Crystal record: TiMo2Si2Ge4 (C2)

This crystal was derived from TiMo2Ge6 (C222; itself a constructed crystal) by replacing 33.3% of the Ge by Si in an ordered pattern.

r2SCAN: meta-GGA DFT (our DFT code), gave the structure
HSE06: hybrid DFT (our DFT code), relaxed for itself
PBEsol: plane-wave DFT (our DFT code), relaxed for itself
PET-OMat-S: machine-learned potential, relaxed for itself

Computing times, on virtual CPUs of a shared AMD EPYC server
Method | k-points | One run
r2SCAN (our DFT code) | 7×7×5 | 83 s on 1 CPU
r2SCAN (GPAW) | 7×7×5 | not given
PBEsol (our DFT code) | 7×7×5 | 93 s on 1 CPU
r2SCAN-L (VASP) | 7×7×5 | not given
r2SCAN (our DFT code, second run) | 7×7×5 | 58 s on 1 CPU
HSE06 (our DFT code) | 7×7×5 | 76 s on 6 CPUs
PET-OMat-S | n/a | under 1 s on 1 CPU
One run is the wall time to compute the 9-atom cell from scratch, at fixed geometry with those k-points, plus any analysis of its bands, orbitals and charges, which differs between methods.

HSE06 tends to make a metal's bands too wide and its moments too large, so a GGA is often nearer to measurement. The density of states is a broadened average over interpolated bands, and can be 20% or more from the value at the Fermi level itself.

{"space_group": "C2 (No. 5)", "abc_angstrom": [4.816, 8.294, 6.609], "angles": [90, 90.03, 90], "sites": [["Ti", "2a", 0, 0.9984, 0], ["Ge", "2a", 0, 0.3413, 0], ["Ge", "2a", 0, 0.6611, 0], ["Ge", "4c", 0.2502, 0.0819, 0.3359], ["Si", "4c", 0.246, 0.4154, 0.333], ["Mo", "4c", 0.25, 0.2522, 0.6658]]}

Formation energy (eV/atom): r2SCAN gives −0.250, HSE06 gives −0.312, PBEsol gives −0.395, PET-OMat-S gives −0.290
Volume per atom (Å³): r2SCAN gives 14.67, HSE06 gives 14.50, PBEsol gives 14.47, PET-OMat-S gives 14.93
Bulk modulus (GPa): PET-OMat-S gives 155
Density of states within 0.4 eV of E_F (states/eV per atom): r2SCAN gives 0.37, HSE06 gives 0.25, PBEsol gives 0.40

It has no band gap in r2SCAN, and the states at the Fermi level are mainly Mo d and Ti d. It has none in HSE06 either.

At 0 K, PET-OMat-S finds no imaginary vibration in a supercell of 72 atoms. Its r2SCAN energy of mixing from TiMo2Ge6 and TiMo2Si6 in the C222 structure is +26 meV/atom.